Relaxed structures from a DFT study of these cases:
- a single Co adatom on Ti(0001)
- a 2-atom Co cluster on Ti(0001)
- a 3-atom Co cluster on Ti(0001)
- a 4-atom Co cluster on Ti(0001)
- a 5-atom Co cluster on Ti(0001)
- a 6-atom Co cluster on Ti(0001)

They can include metastable forms and reference structures, such as a clean host or a free molecule. Learned potentials proposed many of the starting structures, and made any amorphous part.

A slab (Co5Ti64, net moment 14 μB), relaxed in RPBE with the first 32 atoms held:
69
Lattice="11.8676 0 0 5.9338 10.2777 0 0 0 25.7376" pbc="T T F"
Ti 0 0 2.027
Ti 2.967 0 2.027
Ti 5.934 0 2.027
Ti 8.9 0 2.027
Ti 1.483 2.569 2.027
Ti 4.451 2.569 2.027
Ti 7.418 2.569 2.027
Ti 10.384 2.569 2.027
Ti 2.967 5.139 2.027
Ti 5.934 5.139 2.027
Ti 8.9 5.139 2.027
Ti 11.867 5.139 2.027
Ti 4.451 7.708 2.027
Ti 7.418 7.708 2.027
Ti 10.384 7.708 2.027
Ti 13.351 7.708 2.027
Ti 2.967 1.713 4.37
Ti 5.934 1.713 4.37
Ti 8.9 1.713 4.37
Ti 11.867 1.713 4.37
Ti 4.451 4.282 4.37
Ti 7.418 4.282 4.37
Ti 10.384 4.282 4.37
Ti 13.351 4.282 4.37
Ti 5.934 6.852 4.37
Ti 8.9 6.852 4.37
Ti 11.867 6.852 4.37
Ti 14.835 6.852 4.37
Ti 7.418 9.421 4.37
Ti 10.384 9.421 4.37
Ti 13.351 9.421 4.37
Ti 16.318 9.421 4.37
Ti 5.953 0.047 6.722
Ti 1.58 2.568 6.686
Ti 10.405 2.672 6.687
Ti 3.025 5.183 6.72
Ti 14.919 10.271 6.69
Ti 7.278 2.589 6.802
Ti 5.977 5.164 6.822
Ti 11.732 5.171 6.818
Ti 13.343 7.546 6.803
Ti 10.407 7.708 6.793
Ti 5.884 10.142 6.787
Ti 2.837 0.067 6.893
Ti 4.445 2.451 6.897
Ti 8.898 5.057 6.927
Ti 7.455 7.712 6.856
Ti 16.224 7.749 6.939
Ti 11.886 1.692 8.839
Ti 8.883 1.743 8.872
Ti 13.315 4.325 8.881
Ti 13.376 9.35 8.875
Ti 10.388 9.465 8.95
Ti 4.432 4.254 8.98
Ti 5.93 6.879 9.039
Ti 8.945 6.856 9.048
Ti 7.367 4.257 9.09
Ti 14.824 6.68 9.149
Ti 11.809 6.944 9.149
Ti 7.308 9.383 9.097
Ti 6.004 1.524 9.225
Ti 2.856 1.894 9.237
Ti 10.461 4.136 9.246
Ti 16.215 9.568 9.241
Co 7.937 0.42 10.596
Co 10.287 1.478 10.597
Co 12.334 2.995 10.601
Co 2.831 4.012 10.639
Co 11.818 9.07 10.599

A slab (Co5Ti64, net moment 14.9 μB), relaxed in r2SCAN+rVV10 with the first 32 atoms held:
69
Lattice="11.712 0 0 5.856 10.1429 0 0 0 25.4" pbc="T T F"
Ti 0 0 2
Ti 2.928 0 2
Ti 5.856 0 2
Ti 8.784 0 2
Ti 1.464 2.535 2
Ti 4.392 2.535 2
Ti 7.32 2.535 2
Ti 10.248 2.535 2
Ti 2.928 5.072 2
Ti 5.856 5.072 2
Ti 8.784 5.072 2
Ti 11.712 5.072 2
Ti 4.392 7.607 2
Ti 7.32 7.607 2
Ti 10.248 7.607 2
Ti 13.176 7.607 2
Ti 2.928 1.691 4.313
Ti 5.856 1.691 4.313
Ti 8.784 1.691 4.313
Ti 11.712 1.691 4.313
Ti 4.392 4.226 4.313
Ti 7.32 4.226 4.313
Ti 10.248 4.226 4.313
Ti 13.176 4.226 4.313
Ti 5.856 6.762 4.313
Ti 8.784 6.762 4.313
Ti 11.712 6.762 4.313
Ti 14.64 6.762 4.313
Ti 7.32 9.297 4.313
Ti 10.248 9.297 4.313
Ti 13.176 9.297 4.313
Ti 16.104 9.297 4.313
Ti 4.458 2.44 6.608
Ti 10.169 2.539 6.736
Ti 13.174 2.627 6.658
Ti 14.545 5.071 6.674
Ti 5.968 5.184 6.683
Ti 10.28 7.51 6.747
Ti 8.713 10.103 6.65
Ti 5.909 0.069 6.774
Ti 7.213 2.578 6.842
Ti 8.804 5.039 6.81
Ti 4.402 7.573 6.757
Ti 13.135 7.656 6.79
Ti 5.911 10.091 6.782
Ti 14.669 10.126 6.813
Ti 11.76 5 6.852
Ti 7.349 7.684 6.879
Ti 4.46 4.226 8.651
Ti 2.928 1.699 8.774
Ti 11.676 1.727 8.826
Ti 10.219 9.242 8.813
Ti 14.655 6.731 8.937
Ti 8.694 1.708 8.972
Ti 10.285 4.189 9.024
Ti 7.252 4.273 9.039
Ti 8.788 6.737 9.005
Ti 11.749 6.697 9.013
Ti 5.824 6.784 9.047
Ti 13.135 9.326 9.021
Ti 16.122 9.276 8.999
Ti 5.686 1.67 9.178
Ti 7.403 9.463 9.164
Ti 13.368 4.184 9.278
Co 3.64 3.087 10.646
Co 4.064 5.42 10.584
Co 3.776 0.597 10.657
Co 1.541 1.94 10.69
Co 3.083 1.868 12.498

A slab (Co5Ti64, net moment 14.8 μB), relaxed in RPBE with the first 32 atoms held:
69
Lattice="11.8676 0 0 5.9338 10.2777 0 0 0 25.7376" pbc="T T F"
Ti 0 0 2.027
Ti 2.967 0 2.027
Ti 5.934 0 2.027
Ti 8.9 0 2.027
Ti 1.483 2.569 2.027
Ti 4.451 2.569 2.027
Ti 7.418 2.569 2.027
Ti 10.384 2.569 2.027
Ti 2.967 5.139 2.027
Ti 5.934 5.139 2.027
Ti 8.9 5.139 2.027
Ti 11.867 5.139 2.027
Ti 4.451 7.708 2.027
Ti 7.418 7.708 2.027
Ti 10.384 7.708 2.027
Ti 13.351 7.708 2.027
Ti 2.967 1.713 4.37
Ti 5.934 1.713 4.37
Ti 8.9 1.713 4.37
Ti 11.867 1.713 4.37
Ti 4.451 4.282 4.37
Ti 7.418 4.282 4.37
Ti 10.384 4.282 4.37
Ti 13.351 4.282 4.37
Ti 5.934 6.852 4.37
Ti 8.9 6.852 4.37
Ti 11.867 6.852 4.37
Ti 14.835 6.852 4.37
Ti 7.418 9.421 4.37
Ti 10.384 9.421 4.37
Ti 13.351 9.421 4.37
Ti 16.318 9.421 4.37
Ti 4.54 2.478 6.656
Ti 13.337 2.658 6.708
Ti 14.738 5.111 6.723
Ti 6.054 5.251 6.734
Ti 8.81 10.233 6.687
Ti 6.005 0.079 6.818
Ti 10.293 2.596 6.794
Ti 8.92 5.127 6.835
Ti 10.409 7.591 6.803
Ti 4.472 7.681 6.801
Ti 13.279 7.762 6.837
Ti 5.972 10.208 6.832
Ti 7.319 2.61 6.899
Ti 11.935 5.074 6.916
Ti 7.454 7.788 6.949
Ti 14.88 10.238 6.869
Ti 2.992 1.742 8.836
Ti 4.528 4.312 8.757
Ti 11.794 1.742 8.895
Ti 10.368 9.378 8.857
Ti 8.826 1.703 9.028
Ti 14.836 6.814 8.969
Ti 7.403 4.339 9.067
Ti 10.403 4.274 9.071
Ti 8.923 6.815 9.081
Ti 11.89 6.793 9.086
Ti 5.875 6.854 9.116
Ti 16.344 9.382 9.079
Ti 13.311 9.463 9.077
Ti 7.502 9.63 9.223
Ti 5.772 1.684 9.253
Ti 13.557 4.216 9.398
Co 4.087 5.626 10.591
Co 3.845 0.577 10.656
Co 1.543 1.844 10.661
Co 3.706 3.17 10.728
Co 3.02 1.814 12.461

A slab (Co6Ti64, net moment 10.5 μB), relaxed in PBEsol with the first 32 atoms held:
70
Lattice="11.6044 0 0 5.8022 10.0497 0 0 0 25.1666" pbc="T T F"
Ti 0 0 1.982
Ti 2.901 0 1.982
Ti 5.802 0 1.982
Ti 8.703 0 1.982
Ti 1.45 2.512 1.982
Ti 4.352 2.512 1.982
Ti 7.253 2.512 1.982
Ti 10.154 2.512 1.982
Ti 2.901 5.025 1.982
Ti 5.802 5.025 1.982
Ti 8.703 5.025 1.982
Ti 11.604 5.025 1.982
Ti 4.352 7.537 1.982
Ti 7.253 7.537 1.982
Ti 10.154 7.537 1.982
Ti 13.055 7.537 1.982
Ti 2.901 1.675 4.273
Ti 5.802 1.675 4.273
Ti 8.703 1.675 4.273
Ti 11.604 1.675 4.273
Ti 4.352 4.187 4.273
Ti 7.253 4.187 4.273
Ti 10.154 4.187 4.273
Ti 13.055 4.187 4.273
Ti 5.802 6.7 4.273
Ti 8.703 6.7 4.273
Ti 11.604 6.7 4.273
Ti 14.506 6.7 4.273
Ti 7.253 9.212 4.273
Ti 10.154 9.212 4.273
Ti 13.055 9.212 4.273
Ti 15.956 9.212 4.273
Ti 5.901 0.025 6.539
Ti 2.944 0.055 6.549
Ti 10.277 2.511 6.52
Ti 7.265 2.625 6.534
Ti 11.665 5.106 6.528
Ti 2.968 5.051 6.56
Ti 8.552 5.055 6.649
Ti 10.137 7.359 6.648
Ti 7.3 7.519 6.625
Ti 14.468 9.889 6.633
Ti 11.455 0.059 6.73
Ti 1.432 2.332 6.687
Ti 4.187 2.586 6.694
Ti 4.451 7.583 6.689
Ti 12.923 7.603 6.735
Ti 5.77 4.948 6.811
Ti 8.719 1.65 8.611
Ti 10.132 4.24 8.638
Ti 10.203 9.128 8.647
Ti 5.766 1.746 8.692
Ti 13.091 4.107 8.671
Ti 7.26 9.252 8.712
Ti 14.481 6.702 8.752
Ti 5.883 6.74 8.878
Ti 15.858 9.201 8.94
Ti 2.958 1.462 9.046
Ti 4.188 4.277 8.969
Ti 11.691 6.521 9.04
Ti 8.65 6.773 8.973
Ti 12.952 9.351 9.048
Ti 11.479 1.824 9.063
Ti 7.314 4.047 9.053
Co 4.863 0.367 10.339
Co 7.16 1.43 10.34
Co 9.169 2.943 10.324
Co 11.454 3.969 10.345
Co 8.657 8.861 10.329
Co 13.459 5.478 10.372

A slab (Co6Ti64, net moment 11.1 μB), relaxed in PBEsol with the first 32 atoms held:
70
Lattice="11.6044 0 0 5.8022 10.0497 0 0 0 25.1666" pbc="T T F"
Ti 0 0 1.982
Ti 2.901 0 1.982
Ti 5.802 0 1.982
Ti 8.703 0 1.982
Ti 1.45 2.512 1.982
Ti 4.352 2.512 1.982
Ti 7.253 2.512 1.982
Ti 10.154 2.512 1.982
Ti 2.901 5.025 1.982
Ti 5.802 5.025 1.982
Ti 8.703 5.025 1.982
Ti 11.604 5.025 1.982
Ti 4.352 7.537 1.982
Ti 7.253 7.537 1.982
Ti 10.154 7.537 1.982
Ti 13.055 7.537 1.982
Ti 2.901 1.675 4.273
Ti 5.802 1.675 4.273
Ti 8.703 1.675 4.273
Ti 11.604 1.675 4.273
Ti 4.352 4.187 4.273
Ti 7.253 4.187 4.273
Ti 10.154 4.187 4.273
Ti 13.055 4.187 4.273
Ti 5.802 6.7 4.273
Ti 8.703 6.7 4.273
Ti 11.604 6.7 4.273
Ti 14.506 6.7 4.273
Ti 7.253 9.212 4.273
Ti 10.154 9.212 4.273
Ti 13.055 9.212 4.273
Ti 15.956 9.212 4.273
Ti 10.04 2.386 6.499
Ti 13.003 2.674 6.5
Ti 5.969 10.014 6.5
Ti 8.653 0.059 6.582
Ti 4.484 2.571 6.594
Ti 11.683 5.04 6.582
Ti 8.587 5.11 6.593
Ti 4.337 7.394 6.594
Ti 8.678 9.975 6.583
Ti 5.758 0.015 6.66
Ti 5.803 5.025 6.667
Ti 10.164 7.491 6.659
Ti 13.09 7.568 6.66
Ti 7.337 2.498 6.846
Ti 14.453 4.958 6.846
Ti 7.222 7.617 6.846
Ti 11.605 1.675 8.584
Ti 2.888 1.764 8.577
Ti 10.084 4.131 8.576
Ti 16.04 9.179 8.577
Ti 11.629 6.63 8.844
Ti 10.081 9.225 8.844
Ti 13.103 9.268 8.844
Ti 4.404 4.154 8.892
Ti 7.257 4.249 8.891
Ti 5.747 6.672 8.891
Ti 5.696 1.638 8.953
Ti 8.788 6.625 8.951
Ti 14.527 6.81 8.952
Ti 8.866 1.52 9.146
Ti 12.84 4.123 9.145
Ti 7.305 9.431 9.146
Co 10.771 0.467 10.343
Co 3.811 0.734 10.347
Co 1.462 1.556 10.342
Co 10.975 2.999 10.342
Co 10.511 5.446 10.347
Co 14.686 8.893 10.347

A slab (Co6Ti64, net moment 12.4 μB), relaxed in PBEsol with the first 32 atoms held:
70
Lattice="11.6044 0 0 5.8022 10.0497 0 0 0 25.1666" pbc="T T F"
Ti 0 0 1.982
Ti 2.901 0 1.982
Ti 5.802 0 1.982
Ti 8.703 0 1.982
Ti 1.45 2.512 1.982
Ti 4.352 2.512 1.982
Ti 7.253 2.512 1.982
Ti 10.154 2.512 1.982
Ti 2.901 5.025 1.982
Ti 5.802 5.025 1.982
Ti 8.703 5.025 1.982
Ti 11.604 5.025 1.982
Ti 4.352 7.537 1.982
Ti 7.253 7.537 1.982
Ti 10.154 7.537 1.982
Ti 13.055 7.537 1.982
Ti 2.901 1.675 4.273
Ti 5.802 1.675 4.273
Ti 8.703 1.675 4.273
Ti 11.604 1.675 4.273
Ti 4.352 4.187 4.273
Ti 7.253 4.187 4.273
Ti 10.154 4.187 4.273
Ti 13.055 4.187 4.273
Ti 5.802 6.7 4.273
Ti 8.703 6.7 4.273
Ti 11.604 6.7 4.273
Ti 14.506 6.7 4.273
Ti 7.253 9.212 4.273
Ti 10.154 9.212 4.273
Ti 13.055 9.212 4.273
Ti 15.956 9.212 4.273
Ti 7.38 7.463 6.489
Ti 15.939 7.594 6.496
Ti 17.349 10.034 6.495
Ti 2.996 0.108 6.596
Ti 1.493 2.501 6.636
Ti 10.123 2.56 6.587
Ti 5.755 4.888 6.597
Ti 2.932 4.993 6.637
Ti 12.999 7.537 6.587
Ti 14.559 10.02 6.62
Ti 5.806 0.016 6.702
Ti 4.293 2.547 6.741
Ti 7.241 2.498 6.701
Ti 8.675 5.017 6.759
Ti 11.588 5.033 6.838
Ti 10.146 7.566 6.759
Ti 5.841 6.69 8.579
Ti 7.28 9.182 8.579
Ti 11.567 1.681 8.736
Ti 14.481 6.728 8.739
Ti 8.735 1.625 8.816
Ti 13.114 9.209 8.813
Ti 5.75 1.704 8.866
Ti 10.083 4.056 8.942
Ti 7.176 4.221 8.919
Ti 13.102 4.159 8.893
Ti 8.708 6.696 8.944
Ti 11.684 6.827 8.941
Ti 10.084 9.261 8.921
Ti 2.798 1.632 8.968
Ti 4.337 4.297 8.969
Ti 16.028 9.171 9.155
Co 0.89 0.282 10.344
Co 4.553 6.636 10.347
Co 6.807 7.797 10.291
Co 10.22 1.196 10.474
Co 14.229 8.144 10.473
Co 16.494 8.908 11.271

A slab (Co6Ti64, net moment 11.1 μB), relaxed in PBEsol with the first 32 atoms held:
70
Lattice="11.6044 0 0 5.8022 10.0497 0 0 0 25.1666" pbc="T T F"
Ti 0 0 1.982
Ti 2.901 0 1.982
Ti 5.802 0 1.982
Ti 8.703 0 1.982
Ti 1.45 2.512 1.982
Ti 4.352 2.512 1.982
Ti 7.253 2.512 1.982
Ti 10.154 2.512 1.982
Ti 2.901 5.025 1.982
Ti 5.802 5.025 1.982
Ti 8.703 5.025 1.982
Ti 11.604 5.025 1.982
Ti 4.352 7.537 1.982
Ti 7.253 7.537 1.982
Ti 10.154 7.537 1.982
Ti 13.055 7.537 1.982
Ti 2.901 1.675 4.273
Ti 5.802 1.675 4.273
Ti 8.703 1.675 4.273
Ti 11.604 1.675 4.273
Ti 4.352 4.187 4.273
Ti 7.253 4.187 4.273
Ti 10.154 4.187 4.273
Ti 13.055 4.187 4.273
Ti 5.802 6.7 4.273
Ti 8.703 6.7 4.273
Ti 11.604 6.7 4.273
Ti 14.506 6.7 4.273
Ti 7.253 9.212 4.273
Ti 10.154 9.212 4.273
Ti 13.055 9.212 4.273
Ti 15.956 9.212 4.273
Ti 5.78 0.157 6.485
Ti 12.955 7.441 6.53
Ti 10.209 7.46 6.523
Ti 8.59 10.035 6.515
Ti 14.65 10.03 6.525
Ti 12.993 2.508 6.63
Ti 2.936 4.932 6.576
Ti 7.164 2.494 6.679
Ti 4.431 2.55 6.721
Ti 10.236 2.575 6.668
Ti 8.647 4.887 6.699
Ti 11.506 5.1 6.711
Ti 7.266 7.599 6.674
Ti 16.002 7.642 6.666
Ti 5.75 5.11 6.79
Ti 5.809 10.046 6.824
Ti 13.066 9.223 8.527
Ti 10.165 9.181 8.553
Ti 2.923 1.641 8.731
Ti 8.675 1.678 8.714
Ti 8.747 6.655 8.733
Ti 14.535 6.678 8.68
Ti 13.018 4.267 8.769
Ti 11.598 1.714 8.927
Ti 7.16 4.098 8.904
Ti 10.158 4.202 8.934
Ti 5.847 6.81 8.916
Ti 4.243 4.196 8.959
Ti 7.41 9.206 9.007
Ti 15.824 9.246 9.056
Ti 5.781 1.515 9.157
Ti 11.712 6.832 9.293
Co 9.345 8.036 10.337
Co 3.803 0.466 10.358
Co 7.779 0.517 10.361
Co 13.529 5.722 10.438
Co 13.876 8.139 10.354
Co 11.616 9.073 10.356

A slab (Co6Ti64, net moment 19.4 μB), relaxed in r2SCAN+rVV10 with the first 32 atoms held:
70
Lattice="11.712 0 0 5.856 10.1429 0 0 0 25.4" pbc="T T F"
Ti 0 0 2
Ti 2.928 0 2
Ti 5.856 0 2
Ti 8.784 0 2
Ti 1.464 2.535 2
Ti 4.392 2.535 2
Ti 7.32 2.535 2
Ti 10.248 2.535 2
Ti 2.928 5.072 2
Ti 5.856 5.072 2
Ti 8.784 5.072 2
Ti 11.712 5.072 2
Ti 4.392 7.607 2
Ti 7.32 7.607 2
Ti 10.248 7.607 2
Ti 13.176 7.607 2
Ti 2.928 1.691 4.313
Ti 5.856 1.691 4.313
Ti 8.784 1.691 4.313
Ti 11.712 1.691 4.313
Ti 4.392 4.226 4.313
Ti 7.32 4.226 4.313
Ti 10.248 4.226 4.313
Ti 13.176 4.226 4.313
Ti 5.856 6.762 4.313
Ti 8.784 6.762 4.313
Ti 11.712 6.762 4.313
Ti 14.64 6.762 4.313
Ti 7.32 9.297 4.313
Ti 10.248 9.297 4.313
Ti 13.176 9.297 4.313
Ti 16.104 9.297 4.313
Ti 10.138 2.423 6.622
Ti 13.134 2.687 6.623
Ti 6.009 10.103 6.622
Ti 8.758 0.035 6.69
Ti 4.504 2.581 6.703
Ti 8.689 5.146 6.703
Ti 11.756 5.076 6.689
Ti 4.375 7.487 6.703
Ti 8.767 10.102 6.689
Ti 5.832 0.018 6.772
Ti 5.856 5.071 6.849
Ti 10.244 7.577 6.772
Ti 13.204 7.619 6.772
Ti 7.391 2.513 6.897
Ti 14.585 5.021 6.898
Ti 7.304 7.679 6.898
Ti 11.712 1.69 8.715
Ti 2.907 1.786 8.724
Ti 10.175 4.16 8.723
Ti 16.198 9.268 8.723
Ti 7.366 4.221 9.05
Ti 11.713 6.726 8.959
Ti 5.837 6.804 9.05
Ti 10.217 9.314 8.96
Ti 13.207 9.316 8.96
Ti 5.793 1.674 9.061
Ti 4.365 4.189 9.05
Ti 8.829 6.715 9.061
Ti 14.658 6.824 9.062
Ti 8.912 1.56 9.215
Ti 12.998 4.181 9.215
Ti 7.37 9.473 9.214
Co 10.878 0.525 10.62
Co 3.766 0.767 10.611
Co 1.426 1.549 10.621
Co 11.12 2.996 10.62
Co 10.63 5.413 10.611
Co 14.887 9.034 10.611

A slab (Co6Ti64, net moment 16.8 μB), relaxed in RPBE with the first 32 atoms held:
70
Lattice="11.8676 0 0 5.9338 10.2777 0 0 0 25.7376" pbc="T T F"
Ti 0 0 2.027
Ti 2.967 0 2.027
Ti 5.934 0 2.027
Ti 8.9 0 2.027
Ti 1.483 2.569 2.027
Ti 4.451 2.569 2.027
Ti 7.418 2.569 2.027
Ti 10.384 2.569 2.027
Ti 2.967 5.139 2.027
Ti 5.934 5.139 2.027
Ti 8.9 5.139 2.027
Ti 11.867 5.139 2.027
Ti 4.451 7.708 2.027
Ti 7.418 7.708 2.027
Ti 10.384 7.708 2.027
Ti 13.351 7.708 2.027
Ti 2.967 1.713 4.37
Ti 5.934 1.713 4.37
Ti 8.9 1.713 4.37
Ti 11.867 1.713 4.37
Ti 4.451 4.282 4.37
Ti 7.418 4.282 4.37
Ti 10.384 4.282 4.37
Ti 13.351 4.282 4.37
Ti 5.934 6.852 4.37
Ti 8.9 6.852 4.37
Ti 11.867 6.852 4.37
Ti 14.835 6.852 4.37
Ti 7.418 9.421 4.37
Ti 10.384 9.421 4.37
Ti 13.351 9.421 4.37
Ti 16.318 9.421 4.37
Ti 8.863 0.056 6.744
Ti 10.284 2.458 6.665
Ti 13.305 2.711 6.665
Ti 11.935 5.144 6.744
Ti 6.08 10.247 6.665
Ti 8.872 10.216 6.744
Ti 5.895 0.015 6.816
Ti 4.568 2.623 6.761
Ti 5.934 5.139 6.829
Ti 8.796 5.214 6.761
Ti 4.438 7.579 6.761
Ti 10.391 7.667 6.816
Ti 13.384 7.734 6.816
Ti 7.5 2.552 6.997
Ti 14.779 5.076 6.997
Ti 7.391 7.788 6.997
Ti 11.868 1.713 8.833
Ti 2.959 1.79 8.821
Ti 10.322 4.236 8.821
Ti 16.389 9.39 8.821
Ti 11.886 6.781 9.042
Ti 10.314 9.44 9.043
Ti 13.403 9.472 9.042
Ti 4.509 4.253 9.088
Ti 7.414 4.348 9.088
Ti 5.879 6.815 9.088
Ti 5.826 1.67 9.153
Ti 8.991 6.78 9.153
Ti 14.851 6.966 9.153
Ti 9.064 1.559 9.322
Ti 13.136 4.218 9.321
Ti 7.47 9.639 9.321
Co 10.98 0.489 10.612
Co 3.947 0.741 10.609
Co 1.503 1.556 10.612
Co 11.251 3.093 10.612
Co 10.736 5.617 10.609
Co 14.987 9.058 10.609

A slab (Co6Ti64, net moment 18.1 μB), relaxed in r2SCAN+rVV10 with the first 32 atoms held:
70
Lattice="11.712 0 0 5.856 10.1429 0 0 0 25.4" pbc="T T F"
Ti 0 0 2
Ti 2.928 0 2
Ti 5.856 0 2
Ti 8.784 0 2
Ti 1.464 2.535 2
Ti 4.392 2.535 2
Ti 7.32 2.535 2
Ti 10.248 2.535 2
Ti 2.928 5.072 2
Ti 5.856 5.072 2
Ti 8.784 5.072 2
Ti 11.712 5.072 2
Ti 4.392 7.607 2
Ti 7.32 7.607 2
Ti 10.248 7.607 2
Ti 13.176 7.607 2
Ti 2.928 1.691 4.313
Ti 5.856 1.691 4.313
Ti 8.784 1.691 4.313
Ti 11.712 1.691 4.313
Ti 4.392 4.226 4.313
Ti 7.32 4.226 4.313
Ti 10.248 4.226 4.313
Ti 13.176 4.226 4.313
Ti 5.856 6.762 4.313
Ti 8.784 6.762 4.313
Ti 11.712 6.762 4.313
Ti 14.64 6.762 4.313
Ti 7.32 9.297 4.313
Ti 10.248 9.297 4.313
Ti 13.176 9.297 4.313
Ti 16.104 9.297 4.313
Ti 7.385 7.571 6.607
Ti 2.99 0.084 6.72
Ti 10.239 2.59 6.724
Ti 5.813 4.973 6.717
Ti 13.123 7.591 6.725
Ti 16.084 7.655 6.656
Ti 14.721 10.096 6.736
Ti 17.517 10.135 6.659
Ti 5.875 0.022 6.786
Ti 1.472 2.503 6.773
Ti 7.308 2.511 6.786
Ti 2.959 5.078 6.77
Ti 8.746 5.075 6.823
Ti 10.227 7.634 6.823
Ti 4.334 2.566 6.858
Ti 11.671 5.097 6.854
Ti 5.885 6.718 8.754
Ti 7.371 9.294 8.761
Ti 8.802 1.618 8.908
Ti 11.634 1.669 8.922
Ti 14.62 6.833 8.917
Ti 13.251 9.321 8.915
Ti 5.802 1.721 9.005
Ti 7.281 4.233 9.023
Ti 10.191 4.172 9.047
Ti 13.165 4.232 8.982
Ti 8.775 6.768 9.034
Ti 10.228 9.326 9.02
Ti 2.832 1.676 9.087
Ti 4.355 4.312 9.083
Ti 11.735 6.841 9.052
Ti 16.252 9.206 9.313
Co 6.848 7.872 10.547
Co 0.702 0.21 10.675
Co 4.564 6.863 10.666
Co 10.063 0.93 10.801
Co 14.47 8.531 10.804
Co 16.653 8.961 11.752

A slab (Co6Ti64, net moment 15.6 μB), relaxed in RPBE with the first 32 atoms held:
70
Lattice="11.8676 0 0 5.9338 10.2777 0 0 0 25.7376" pbc="T T F"
Ti 0 0 2.027
Ti 2.967 0 2.027
Ti 5.934 0 2.027
Ti 8.9 0 2.027
Ti 1.483 2.569 2.027
Ti 4.451 2.569 2.027
Ti 7.418 2.569 2.027
Ti 10.384 2.569 2.027
Ti 2.967 5.139 2.027
Ti 5.934 5.139 2.027
Ti 8.9 5.139 2.027
Ti 11.867 5.139 2.027
Ti 4.451 7.708 2.027
Ti 7.418 7.708 2.027
Ti 10.384 7.708 2.027
Ti 13.351 7.708 2.027
Ti 2.967 1.713 4.37
Ti 5.934 1.713 4.37
Ti 8.9 1.713 4.37
Ti 11.867 1.713 4.37
Ti 4.451 4.282 4.37
Ti 7.418 4.282 4.37
Ti 10.384 4.282 4.37
Ti 13.351 4.282 4.37
Ti 5.934 6.852 4.37
Ti 8.9 6.852 4.37
Ti 11.867 6.852 4.37
Ti 14.835 6.852 4.37
Ti 7.418 9.421 4.37
Ti 10.384 9.421 4.37
Ti 13.351 9.421 4.37
Ti 16.318 9.421 4.37
Ti 7.514 7.655 6.67
Ti 16.307 7.763 6.684
Ti 17.75 10.259 6.689
Ti 3.033 0.086 6.767
Ti 1.52 2.557 6.806
Ti 10.363 2.62 6.76
Ti 5.891 5.037 6.763
Ti 2.996 5.109 6.803
Ti 13.294 7.705 6.756
Ti 14.894 10.244 6.785
Ti 5.938 0.024 6.853
Ti 4.408 2.593 6.897
Ti 7.399 2.557 6.853
Ti 8.88 5.142 6.901
Ti 11.85 5.153 6.947
Ti 10.373 7.723 6.901
Ti 5.967 6.84 8.834
Ti 7.446 9.398 8.84
Ti 8.936 1.669 9.009
Ti 11.828 1.71 8.968
Ti 14.815 6.885 8.959
Ti 13.409 9.412 9.012
Ti 2.883 1.68 9.147
Ti 5.888 1.74 9.068
Ti 10.333 4.191 9.122
Ti 7.366 4.309 9.101
Ti 13.377 4.267 9.078
Ti 4.438 4.373 9.147
Ti 8.883 6.863 9.129
Ti 11.925 6.943 9.125
Ti 10.341 9.45 9.099
Ti 16.375 9.384 9.395
Co 6.867 8.02 10.628
Co 0.834 0.274 10.703
Co 4.624 6.808 10.683
Co 10.415 1.185 10.76
Co 14.558 8.345 10.753
Co 16.8 9.12 11.671
